Relaxed crystal structures

Li2CO3 (Cmc21), relaxed in r2SCAN:
{"group": "Cmc2_1", "cell": {"a": 8.409, "b": 4.905, "c": 5.458}, "sites": [["Li", "8b", 0.1673, 0.6614, 0.62], ["C", "4a", 0, 0.1631, 0.512], ["O", "4a", 0, 0.9059, 0.5346], ["O", "8b", 0.1328, 0.2968, 0.4965]]}

Li2CO3 (P63/mcm), relaxed in r2SCAN:
{"group": "P6_3/mcm", "cell": {"a": 4.587, "c": 5.295}, "sites": [["Li", "4d", "1/3", "2/3", 0], ["C", "2a", 0, 0, 0.25], ["O", "6g", 0.2813, 0, 0.25]]}

Li2CO3 (Cm), relaxed in r2SCAN:
{"group": "Cm", "cell": {"a": 4.976, "b": 8.348, "c": 3.097, "beta": 119.65}, "sites": [["Li", "4b", 0.585, 0.1666, 0.24], ["C", "2a", 0.0167, 0, 0.0329], ["O", "2a", 0.2911, 0, 0.1083], ["O", "4b", 0.8714, 0.1337, -0.0133]]}

Li2CO3 (C2221), relaxed in r2SCAN:
{"group": "C222_1", "cell": {"a": 8.22, "b": 4.967, "c": 5.76}, "sites": [["Li", "8c", 0.1673, 0.3012, 0.3475], ["C", "4b", 0, 0.8151, 0.25], ["O", "4b", 0, 0.071, 0.25], ["O", "8c", 0.1318, 0.6844, 0.2994]]}

Li2BeCO4 (I-4), relaxed in r2SCAN:
{"group": "I-4", "cell": {"a": 4.233, "c": 6.66}, "sites": [["C", "2a", 0, 0, 0], ["Li", "2b", 0, 0, 0.5], ["Be", "2c", 0, 0.5, 0.25], ["Li", "2d", 0, 0.5, 0.75], ["O", "8g", 0.1636, 0.2184, 0.1186]]}

Li2CaCO4 (I-42m), relaxed in r2SCAN:
{"group": "I-42m", "cell": {"a": 4.859, "c": 6.054}, "sites": [["C", "2a", 0, 0, 0], ["Ca", "2b", 0, 0, 0.5], ["Li", "4d", 0, 0.5, 0.25], ["O", "8i", 0.1678, 0.1678, 0.1329]]}

Li2CO3 (C2), relaxed in r2SCAN:
{"group": "C2", "cell": {"a": 5.822, "b": 4.826, "c": 4.911, "beta": 119.47}, "sites": [["Li", "4c", 0.2365, 0.513, 0.3165], ["C", "2a", 0, 0.0136, 0], ["O", "2a", 0, 0.2782, 0], ["O", "4c", 0.0784, 0.8808, 0.2589]]}
